Relaxed structures from a DFT study of interstitial F at the threading screw (c-type) dislocation in GaN (P63mc)

They can include metastable forms and reference structures, such as a clean host or a free molecule. Learned potentials proposed many of the starting structures, and made any amorphous part.

The defect in the dipole's cell (FGa336N336, charge +1), relaxed in r2SCAN:
673
Lattice="17.5781 -19.2567 2.5678 20.6375 19.2567 -2.5087 0 0 10.3674" pbc="T T T"
N 16.962 10.538 -1.321
N 23.309 10.571 -1.313
N 15.374 13.304 -1.347
N 24.897 13.33 -1.297
N 20.136 10.555 -1.239
N 18.545 13.313 -1.167
N 21.721 13.327 -1.156
N 23.295 16.093 -0.987
Ga 13.746 8.694 -0.9
Ga 26.518 8.735 -0.912
N 20.118 16.083 -0.93
Ga 15.344 11.446 -0.769
Ga 15.339 5.948 -0.654
Ga 24.894 6.02 -0.709
Ga 16.937 8.701 -0.673
Ga 23.319 8.74 -0.681
Ga 24.925 11.479 -0.742
Ga 20.13 8.719 -0.6
Ga 18.536 11.457 -0.603
Ga 21.729 11.473 -0.596
Ga 18.534 5.964 -0.513
Ga 21.721 5.983 -0.529
Ga 16.94 14.2 -0.534
Ga 23.325 14.222 -0.508
Ga 23.301 3.251 -0.374
Ga 20.131 14.211 -0.444
Ga 16.946 3.212 -0.332
Ga 20.131 3.227 -0.291
N 4.253 3.243 -0.25
Ga 18.526 16.952 -0.212
Ga 21.711 16.964 -0.215
Ga 12.197 0.46 0.017
Ga 15.38 0.465 -0.014
Ga 18.558 0.47 -0.005
Ga 21.717 0.485 -0.004
N 32.83 3.217 -0.009
N 7.498 3.233 0.06
N 9.266 0.388 0.232
Ga 2.64 2.29 0.233
Ga 23.368 -2.268 0.38
Ga 5.832 2.288 0.353
Ga 34.479 2.271 0.388
N 31.23 5.959 0.447
Ga 13.823 -2.286 0.474
N 9.053 5.954 0.509
N 28.242 -3.188 0.569
Ga 26.551 -2.26 0.639
N 29.601 3.194 0.587
Ga 31.294 2.267 0.652
N 10.619 8.71 0.712
N 29.655 8.727 0.712
Ga 24.972 -5.02 0.803
N 8.949 -3.147 0.768
N 10.741 3.216 0.81
Ga 32.877 5.022 0.832
N 29.785 -5.954 0.862
N 7.431 -5.925 0.908
Ga 12.243 -5.025 0.898
Ga 10.634 -2.244 0.931
Ga 9.053 2.385 0.874
Ga 7.394 5.033 0.876
N 28.063 5.959 0.89
N 12.22 5.947 0.979
N 26.483 8.73 1.044
Ga 10.651 -7.771 1.126
Ga 26.562 -7.787 1.104
N 13.789 8.702 1.056
Ga 28.134 -5.02 1.243
N 24.895 5.959 1.245
Ga 8.984 7.779 1.161
N 15.383 11.451 1.183
N 24.898 11.496 1.213
N 5.816 -3.164 1.311
N 31.347 -3.162 1.252
N 26.497 3.169 1.269
Ga 29.714 5.024 1.27
N 15.368 5.923 1.303
N 16.959 8.692 1.28
N 23.308 8.725 1.272
N 18.549 11.464 1.349
Ga 9.064 -4.985 1.352
N 13.798 3.138 1.438
Ga 10.581 5.024 1.396
N 18.546 5.936 1.442
N 21.723 5.95 1.425
N 20.133 8.709 1.354
N 21.722 11.482 1.357
N 16.973 14.221 1.418
N 23.309 14.252 1.446
Ga 7.479 -7.769 1.482
Ga 29.734 -7.8 1.482
Ga 28.113 7.804 1.515
N 20.136 14.235 1.508
N 34.518 -3.177 1.563
N 29.588 -0.328 1.556
N 28.253 0.335 1.559
N 16.968 3.166 1.625
N 23.327 3.184 1.582
Ga 12.16 7.785 1.551
N 7.165 -0.371 1.66
N 20.148 3.18 1.664
Ga 13.753 10.534 1.675
Ga 26.523 10.567 1.699
N 18.549 16.988 1.741
N 21.716 17 1.739
Ga 31.324 -5.059 1.751
Ga 5.879 -5.03 1.777
Ga 29.676 -2.329 1.773
N 4.168 -0.39 1.807
Ga 28.169 2.333 1.785
Ga 26.523 5.064 1.774
Ga 15.343 7.781 1.85
Ga 24.926 7.817 1.825
Ga 7.399 -2.252 1.884
N 1.028 -0.411 1.861
N 32.879 -0.402 1.899
N 36.072 -0.418 1.941
N 15.411 0.394 1.942
N 24.964 0.41 1.905
Ga 13.748 5.026 1.872
Ga 16.948 10.528 1.909
Ga 23.333 10.563 1.918
Ga 15.365 13.261 1.882
Ga 24.932 13.319 1.931
N 12.251 0.291 1.972
N 18.584 0.418 1.951
N 21.768 0.425 1.953
Ga 18.54 7.791 1.998
Ga 21.734 7.807 1.989
Ga 20.14 10.546 1.992
Ga 12.227 2.219 2.053
Ga 16.945 5.041 2.096
Ga 23.329 5.063 2.056
Ga 18.547 13.282 2.063
Ga 21.737 13.302 2.074
Ga 4.254 -2.279 2.188
Ga 32.912 -2.309 2.221
Ga 24.934 2.315 2.235
N 2.622 2.352 2.189
Ga 20.138 5.053 2.151
Ga 23.328 16.056 2.24
N 15.408 -16.027 2.305
N 18.616 -16.021 2.252
N 17.015 -2.338 2.27
N 20.206 -2.327 2.254
N 23.409 -2.324 2.339
Ga 8.807 0.343 2.307
Ga 15.376 2.287 2.313
N 34.439 2.332 2.348
N 5.807 2.382 2.303
Ga 20.137 16.038 2.298
N 13.836 -2.363 2.426
Ga 18.557 2.3 2.387
Ga 21.743 2.311 2.375
N 17.003 -13.29 2.498
N 20.214 -13.283 2.51
N 18.613 -5.073 2.48
N 21.812 -5.064 2.536
N 13.791 -13.294 2.64
N 18.609 -10.55 2.602
N 17.01 -7.816 2.623
N 20.213 -7.808 2.616
N 15.418 -5.083 2.575
N 26.638 -2.362 2.61
Ga 2.609 0.463 2.593
Ga 5.721 0.475 2.584
N 31.208 2.369 2.622
N 23.428 -13.285 2.694
N 15.402 -10.556 2.674
N 21.817 -10.544 2.686
Ga 13.843 -0.461 2.747
Ga 17 -0.455 2.692
Ga 26.522 -0.468 2.703
Ga 20.173 -0.446 2.692
Ga 23.353 -0.433 2.714
Ga 34.49 0.439 2.711
Ga 31.323 0.473 2.703
Ga 37.666 0.452 2.678
Ga 17.027 -16.972 2.805
N 13.811 -7.82 2.783
N 23.415 -7.798 2.764
N 12.231 -5.093 2.85
N 25.011 -5.05 2.759
N 8.966 2.271 2.829
N 7.423 5.062 2.83
N 32.84 5.057 2.788
N 12.198 -10.543 2.892
N 25.019 -10.543 2.926
N 10.679 -2.422 2.891
Ga 18.611 -3.204 2.971
Ga 21.794 -3.192 3.012
Ga 4.206 3.214 2.977
Ga 15.422 -14.224 3.119
Ga 18.611 -14.22 3.058
Ga 21.796 -14.218 3.148
N 10.608 -7.774 3.083
N 26.607 -7.783 3.061
Ga 15.441 -3.213 3.059
Ga 10.718 -0.536 3.103
N 9.031 7.769 3.119
Ga 17.016 -11.472 3.231
Ga 20.202 -11.465 3.239
Ga 17.025 -5.964 3.197
Ga 20.205 -5.954 3.181
N 28.215 -5.025 3.205
Ga 24.987 -3.173 3.202
Ga 32.86 3.176 3.218
N 29.634 5.031 3.231
Ga 15.428 -8.723 3.332
Ga 18.612 -8.714 3.253
Ga 21.796 -8.707 3.327
Ga 23.386 -5.944 3.321
N 9.01 -4.993 3.313
Ga 7.379 3.18 3.272
Ga 13.827 -11.472 3.374
Ga 23.385 -11.465 3.407
N 7.433 -7.756 3.44
N 29.784 -7.789 3.438
Ga 13.852 -5.977 3.373
Ga 12.301 -3.243 3.356
N 10.626 4.972 3.358
N 12.202 7.754 3.508
N 28.067 7.797 3.471
Ga 12.238 -8.708 3.555
Ga 24.976 -8.707 3.552
Ga 26.559 -5.941 3.64
N 13.787 10.529 3.63
Ga 10.65 -11.468 3.658
Ga 10.655 -5.936 3.714
N 31.4 -5.058 3.701
N 5.845 -4.981 3.736
N 29.917 -2.324 3.679
N 27.928 2.328 3.693
N 26.448 5.065 3.723
Ga 8.978 5.925 3.733
Ga 31.29 5.944 3.674
N 26.488 10.566 3.654
Ga 28.201 -3.212 3.827
N 7.43 -2.171 3.843
Ga 29.643 3.216 3.844
N 13.793 4.986 3.829
N 15.374 7.765 3.805
N 24.889 7.813 3.777
N 15.375 13.302 3.834
Ga 9.063 -8.696 3.883
Ga 28.147 -8.714 3.895
N 21.721 7.797 3.942
Ga 10.569 8.696 3.939
Ga 29.703 8.72 3.939
N 16.963 10.537 3.862
N 20.137 10.554 3.945
N 23.31 10.567 3.871
N 24.897 13.329 3.886
Ga 9.081 -3.166 3.973
N 12.24 2.176 3.998
Ga 10.564 3.136 4.001
N 16.963 5.012 4.049
N 23.297 5.042 4.008
N 18.549 7.781 3.95
N 18.545 13.312 4.017
N 21.722 13.326 4.028
Ga 29.744 -5.971 4.091
Ga 7.479 -5.931 4.135
N 4.257 -2.233 4.144
N 20.134 5.028 4.103
Ga 28.104 5.977 4.119
N 32.984 -2.28 4.171
N 24.862 2.286 4.185
Ga 12.151 5.929 4.207
N 23.295 16.093 4.197
N 15.38 2.246 4.267
N 18.554 2.264 4.341
N 21.72 2.275 4.328
Ga 13.747 8.694 4.284
Ga 26.519 8.731 4.272
N 20.117 16.083 4.254
Ga 15.345 11.446 4.412
Ga 24.926 11.478 4.441
Ga 31.376 -3.285 4.495
Ga 5.9 -3.176 4.536
N 2.652 0.502 4.545
N 5.853 0.537 4.516
Ga 26.471 3.29 4.512
Ga 15.34 5.947 4.53
Ga 24.906 6.003 4.473
Ga 16.938 8.701 4.51
Ga 23.323 8.734 4.502
N 16.975 -0.493 4.647
N 20.155 -0.483 4.645
N 26.395 -0.469 4.644
N 31.446 0.47 4.643
N 37.687 0.491 4.631
Ga 20.132 8.718 4.584
Ga 18.536 11.456 4.58
Ga 21.73 11.472 4.587
Ga 16.939 14.2 4.648
Ga 29.869 -0.595 4.665
N 13.776 -0.511 4.703
N 23.311 -0.476 4.665
N 34.532 0.482 4.662
Ga 27.972 0.598 4.673
Ga 13.74 3.198 4.66
Ga 18.535 5.963 4.671
Ga 21.724 5.981 4.655
Ga 20.131 14.211 4.739
Ga 23.325 14.222 4.675
N 17.006 -16.92 4.763
Ga 34.536 -3.241 4.789
Ga 23.312 3.247 4.808
N 18.6 -3.229 4.926
Ga 7.51 -0.403 4.899
N 4.252 3.243 4.934
Ga 16.948 3.212 4.852
Ga 20.135 3.226 4.892
N 18.604 -14.175 5.013
N 15.393 -3.235 5.015
N 21.807 -3.222 4.968
Ga 4.265 -0.449 5.04
Ga 18.524 16.953 4.97
Ga 21.711 16.964 4.968
N 15.402 -14.186 5.074
N 21.803 -14.164 5.101
N 20.214 -5.964 5.135
Ga 1.071 -0.462 5.09
Ga 32.967 -0.517 5.13
N 10.466 -0.407 5.084
Ga 24.877 0.521 5.136
N 17.005 -11.445 5.184
N 20.21 -11.437 5.192
N 18.611 -8.705 5.206
N 17.006 -5.97 5.151
N 25.023 -3.212 5.162
Ga 36.115 -0.479 5.168
Ga 12.198 0.46 5.201
Ga 15.382 0.465 5.17
Ga 18.562 0.47 5.179
Ga 21.73 0.485 5.181
N 7.498 3.232 5.244
N 32.822 3.216 5.179
N 13.801 -11.453 5.329
N 15.404 -8.71 5.286
N 21.818 -8.702 5.281
N 13.796 -5.967 5.33
N 23.424 -5.959 5.278
N 12.167 -3.208 5.319
N 23.413 -11.446 5.362
N 9.266 0.388 5.416
Ga 2.638 2.29 5.417
Ga 15.418 -16.062 5.532
Ga 18.605 -16.049 5.48
N 12.199 -8.706 5.512
N 25.018 -8.713 5.509
Ga 17.005 -2.286 5.499
Ga 20.191 -2.28 5.482
Ga 5.831 2.288 5.537
N 10.607 -11.467 5.615
N 26.622 -5.955 5.598
Ga 23.377 -2.262 5.562
Ga 34.471 2.265 5.57
N 31.227 5.958 5.632
Ga 17.012 -13.304 5.727
Ga 20.195 -13.295 5.739
N 10.591 -5.937 5.674
Ga 18.609 -5.037 5.709
Ga 13.824 -2.285 5.658
N 9.053 5.954 5.692
Ga 18.607 -10.546 5.833
N 9.02 -8.701 5.839
Ga 20.203 -7.788 5.846
Ga 15.425 -5.041 5.806
Ga 21.795 -5.029 5.765
N 28.249 -3.185 5.764
Ga 26.56 -2.243 5.822
Ga 31.284 2.249 5.834
N 29.594 3.19 5.782
Ga 13.827 -13.311 5.868
Ga 23.378 -13.3 5.92
Ga 15.421 -10.552 5.904
Ga 21.793 -10.542 5.916
N 28.196 -8.726 5.852
Ga 17.016 -7.795 5.854
N 10.619 8.709 5.896
N 29.655 8.728 5.895
Ga 13.832 -7.794 6.014
Ga 23.389 -7.786 5.994
N 29.785 -5.957 6.045
Ga 24.976 -5.018 5.988
N 8.949 -3.147 5.952
N 10.741 3.215 5.994
Ga 32.873 5.02 6.017
Ga 12.238 -10.548 6.12
N 7.431 -5.926 6.092
Ga 12.243 -5.025 6.081
Ga 10.635 -2.245 6.115
Ga 9.052 2.385 6.057
Ga 7.394 5.032 6.06
N 28.063 5.962 6.073
Ga 24.978 -10.553 6.154
N 12.22 5.947 6.163
N 13.79 8.699 6.239
N 26.483 8.731 6.228
Ga 10.65 -7.771 6.31
Ga 26.564 -7.786 6.288
Ga 8.984 7.779 6.344
Ga 28.14 -5.012 6.43
N 31.348 -3.169 6.446
N 24.894 5.961 6.426
N 15.388 11.44 6.365
N 24.898 11.497 6.396
Ga 9.064 -4.985 6.536
N 5.816 -3.164 6.495
N 26.497 3.176 6.463
Ga 29.707 5.016 6.456
N 15.369 5.921 6.486
N 16.96 8.688 6.464
N 20.134 8.708 6.537
N 23.308 8.725 6.455
N 18.551 11.463 6.533
N 21.722 11.481 6.54
N 13.799 3.138 6.621
Ga 10.581 5.023 6.58
N 18.547 5.934 6.625
N 21.724 5.95 6.609
N 16.976 14.218 6.602
N 23.31 14.252 6.63
Ga 7.478 -7.77 6.666
Ga 29.735 -7.8 6.665
N 34.517 -3.177 6.747
N 29.605 -0.32 6.725
N 28.237 0.328 6.726
Ga 12.16 7.784 6.734
Ga 28.114 7.804 6.698
N 20.138 14.234 6.692
N 7.164 -0.371 6.844
N 16.969 3.166 6.809
N 20.149 3.179 6.848
N 23.328 3.184 6.765
Ga 31.324 -5.058 6.924
Ga 29.717 -2.253 6.914
Ga 28.129 2.259 6.926
Ga 26.524 5.063 6.947
Ga 13.754 10.531 6.858
Ga 26.523 10.567 6.882
N 18.555 16.989 6.924
N 21.719 17 6.923
Ga 5.879 -5.031 6.961
N 1.026 -0.411 7.045
N 4.167 -0.39 6.99
Ga 15.344 7.78 7.033
Ga 24.926 7.817 7.006
Ga 7.399 -2.252 7.067
N 32.858 -0.401 7.093
N 36.067 -0.417 7.125
N 15.412 0.394 7.126
N 18.586 0.417 7.135
N 21.772 0.425 7.137
N 24.984 0.409 7.099
Ga 13.748 5.026 7.056
Ga 16.951 10.522 7.093
Ga 23.333 10.563 7.101
Ga 15.377 13.243 7.067
Ga 24.932 13.318 7.114
N 12.251 0.29 7.155
Ga 12.227 2.219 7.236
Ga 23.331 5.062 7.238
Ga 18.542 7.789 7.181
Ga 21.735 7.806 7.172
Ga 20.141 10.545 7.175
Ga 18.55 13.28 7.246
Ga 16.945 5.04 7.279
Ga 20.139 5.052 7.334
Ga 21.738 13.301 7.257
N 18.614 -16.022 7.436
Ga 4.254 -2.279 7.371
N 20.209 -2.327 7.438
Ga 32.91 -2.308 7.402
Ga 24.936 2.313 7.416
N 2.62 2.352 7.373
Ga 23.33 16.056 7.424
N 15.403 -16.03 7.489
N 17.016 -2.339 7.454
N 23.415 -2.325 7.52
Ga 8.807 0.343 7.491
Ga 15.377 2.286 7.497
N 34.433 2.333 7.529
N 5.806 2.381 7.486
Ga 20.141 16.037 7.481
N 13.836 -2.363 7.609
Ga 18.558 2.299 7.571
Ga 21.744 2.31 7.557
N 17.002 -13.291 7.682
N 20.213 -13.283 7.694
N 18.613 -5.073 7.663
N 21.814 -5.063 7.72
N 13.789 -13.295 7.825
N 18.608 -10.55 7.786
N 17.01 -7.816 7.807
N 20.214 -7.807 7.8
N 15.418 -5.083 7.759
N 26.655 -2.342 7.807
Ga 2.607 0.463 7.776
Ga 5.721 0.475 7.767
N 31.192 2.349 7.818
N 23.427 -13.285 7.878
N 15.401 -10.557 7.858
N 21.817 -10.543 7.87
N 23.417 -7.796 7.948
N 25.016 -5.044 7.943
Ga 13.844 -0.462 7.93
Ga 17.001 -0.455 7.875
Ga 20.176 -0.446 7.874
Ga 23.366 -0.434 7.885
Ga 26.602 -0.432 7.86
Ga 31.241 0.437 7.86
Ga 34.477 0.439 7.881
Ga 37.662 0.452 7.86
Ga 17.023 -16.973 7.989
N 13.811 -7.82 7.967
N 12.232 -5.093 8.033
N 8.965 2.271 8.012
N 7.422 5.062 8.013
N 32.834 5.05 7.973
N 12.197 -10.543 8.076
N 25.019 -10.543 8.11
N 10.68 -2.422 8.074
Ga 18.609 -14.22 8.242
N 26.609 -7.781 8.245
Ga 15.441 -3.213 8.242
Ga 18.612 -3.204 8.155
Ga 21.799 -3.19 8.194
Ga 4.205 3.214 8.16
Ga 15.419 -14.227 8.303
Ga 21.795 -14.218 8.332
N 10.609 -7.774 8.267
Ga 10.718 -0.536 8.286
N 9.03 7.769 8.302
Ga 17.015 -11.472 8.414
Ga 20.202 -11.465 8.423
Ga 18.612 -8.714 8.436
Ga 17.025 -5.964 8.38
Ga 20.206 -5.953 8.364
N 28.223 -5.024 8.391
Ga 25 -3.161 8.38
Ga 32.847 3.164 8.396
N 29.627 5.031 8.417
Ga 15.428 -8.724 8.516
Ga 21.797 -8.706 8.51
Ga 23.39 -5.941 8.504
N 9.011 -4.993 8.497
Ga 12.302 -3.243 8.539
Ga 7.379 3.18 8.456
N 10.625 4.972 8.542
Ga 13.826 -11.473 8.558
Ga 23.385 -11.465 8.591
N 7.433 -7.756 8.623
N 29.784 -7.795 8.622
Ga 13.852 -5.978 8.557
Ga 12.238 -8.708 8.739
Ga 24.977 -8.706 8.735
N 12.201 7.754 8.692
N 28.067 7.802 8.655
Ga 10.648 -11.47 8.842
Ga 26.563 -5.937 8.821
N 13.787 10.531 8.813
N 26.487 10.568 8.838
Ga 10.655 -5.936 8.898
N 31.413 -5.093 8.877
N 5.846 -4.981 8.919
N 29.964 -2.351 8.883
N 27.882 2.355 8.896
N 26.435 5.099 8.899
Ga 8.978 5.925 8.916
Ga 31.287 5.941 8.855
Ga 28.222 -3.205 8.989
N 7.431 -2.171 9.026
Ga 29.623 3.21 9.007
N 13.793 4.986 9.013
N 15.373 7.765 8.988
N 24.885 7.824 8.959
Ga 9.064 -8.695 9.066
Ga 28.147 -8.715 9.079
F 28.918 -0.002 9.064
N 18.548 7.782 9.134
N 21.719 7.799 9.126
Ga 10.569 8.696 9.123
Ga 29.703 8.721 9.122
Ga 9.081 -3.166 9.156
N 12.24 2.176 9.181
Ga 10.564 3.136 9.185
N 16.962 5.012 9.233
N 23.294 5.045 9.192
Ga 29.745 -5.978 9.274
Ga 7.48 -5.93 9.319
N 4.258 -2.233 9.327
N 20.132 5.028 9.287
Ga 28.103 5.984 9.301
N 32.997 -2.283 9.358
N 24.85 2.288 9.371
Ga 12.151 5.929 9.39
N 15.379 2.246 9.451
N 18.551 2.264 9.525
N 21.713 2.275 9.511
Ga 31.417 -3.346 9.668
Ga 5.901 -3.176 9.72
N 2.655 0.503 9.728
N 5.854 0.537 9.699
Ga 26.43 3.351 9.685
N 16.972 -0.493 9.83
N 20.147 -0.485 9.828
N 23.286 -0.489 9.839
N 26.38 -0.47 9.829
N 31.461 0.472 9.829
N 34.556 0.495 9.836
N 37.695 0.493 9.813
Ga 13.739 3.198 9.844
N 17.003 -16.92 9.946
N 13.775 -0.511 9.886
Ga 34.547 -3.245 9.974
N 18.598 -3.23 10.11
Ga 30.172 -0.837 10.091
Ga 7.511 -0.402 10.082
Ga 27.672 0.838 10.096
N 18.603 -14.176 10.196
N 15.392 -3.236 10.199
N 21.802 -3.225 10.151
Ga 4.267 -0.449 10.224
N 15.4 -14.187 10.258
N 21.802 -14.165 10.285
N 17.005 -5.971 10.335
N 20.212 -5.965 10.319
N 25.016 -3.212 10.342
Ga 1.075 -0.462 10.274
Ga 33.015 -0.502 10.303
N 10.466 -0.407 10.267
Ga 24.828 0.507 10.309
N 17.004 -11.446 10.368
N 20.209 -11.437 10.376
N 18.61 -8.705 10.39
Ga 36.128 -0.479 10.351
N 13.799 -11.455 10.513
N 23.412 -11.446 10.545
N 15.403 -8.712 10.47
N 21.817 -8.702 10.464
N 13.796 -5.967 10.513
N 23.422 -5.96 10.461
N 12.167 -3.209 10.503
Ga 15.413 -16.063 10.715
Ga 18.604 -16.05 10.664
N 12.198 -8.707 10.696
N 25.017 -8.714 10.692
Ga 17.003 -2.286 10.683
Ga 20.187 -2.281 10.665
N 10.606 -11.469 10.799
N 26.618 -5.956 10.78
Ga 17.01 -13.305 10.91
Ga 20.195 -13.295 10.923
N 10.591 -5.937 10.857
Ga 18.607 -5.038 10.893
Ga 21.792 -5.032 10.949
Ga 18.606 -10.546 11.016
N 9.021 -8.7 11.023
N 28.196 -8.725 11.036
Ga 17.016 -7.796 11.037
Ga 20.202 -7.79 11.03
Ga 15.424 -5.041 10.989
Ga 13.823 -13.315 11.05
Ga 23.377 -13.301 11.104
Ga 15.42 -10.554 11.087
Ga 21.792 -10.543 11.099
Ga 13.831 -7.795 11.197
Ga 23.388 -7.787 11.177
Ga 24.977 -10.554 11.337
Ga 12.237 -10.549 11.303
